Relaxed point defects in HgCd4S5 (I-4)

Each is one defect in a periodic cell, named by the atoms that it adds and removes. Nearby atoms may have rearranged, and its site needn't be the most stable one. Unless it was free, the lattice is the bulk crystal's, which may come from another functional.

One S vacancy (Cd24Hg6S29), relaxed in r2SCAN+rVV10:
59
Lattice="4.6315 4.6315 8.7903 -4.6315 -4.6315 8.7903 9.263 -9.263 17.5806" pbc="T T T"
S 1.828 -0.928 4.376
S 2.758 -3.682 7.282
S -0.982 -1.907 7.347
Cd 0.95 -2.718 8.785
Cd 2.902 1.096 8.822
S -0.04 -4.6 10.202
S 1.912 -0.844 10.197
S 3.848 3.023 10.178
Cd 1.802 -5.516 11.721
Cd -1.879 -3.751 11.69
Cd 3.701 -1.849 11.701
Hg 0.011 0.007 11.688
Cd 5.515 1.86 11.659
S 6.463 -5.616 13.149
S -0.996 -1.878 13.134
S 2.697 -3.642 13.191
S 4.628 0.013 13.16
Cd -0.911 -6.446 14.637
Hg 4.58 -4.649 14.609
Cd 6.479 -0.931 14.62
Cd 2.745 0.842 14.646
Cd 0.889 -2.64 14.723
S 3.716 -6.563 16.089
S 0.025 -4.602 16.106
S 5.528 -2.772 16.096
S 1.708 -0.791 16.247
S 7.584 -8.389 16.25
Cd 5.596 -7.523 17.514
Cd 1.88 -5.579 17.549
Cd 3.622 -1.829 17.496
Cd 7.373 -3.71 17.558
S 4.615 -9.338 19.026
S 0.935 -7.413 19.042
S 6.516 -5.632 18.997
S 2.786 -3.707 19.015
S 8.278 -1.858 19.047
Cd 6.533 -10.262 20.438
Cd 2.784 -8.384 20.491
Cd 8.33 -6.565 20.469
Hg 4.635 -4.668 20.493
Cd 10.143 -2.822 20.477
S 7.427 -8.389 21.944
S 9.307 -4.742 21.933
S 3.709 -6.544 21.982
S 5.57 -2.782 21.968
Cd 5.567 -7.49 23.438
Cd 7.429 -3.779 23.387
Cd 3.637 -11.206 23.451
Hg 9.265 -9.255 23.534
Cd 11.186 -5.498 23.529
S 4.599 -9.331 24.912
S 6.488 -5.616 24.878
S 10.215 -7.383 24.952
Hg 4.623 -4.636 26.34
Cd 6.349 -10.424 26.391
Cd 8.281 -6.587 26.399
Hg 5.072 -13.027 27.074
S 7.298 -8.502 27.784
S 10.183 -7.403 30.754
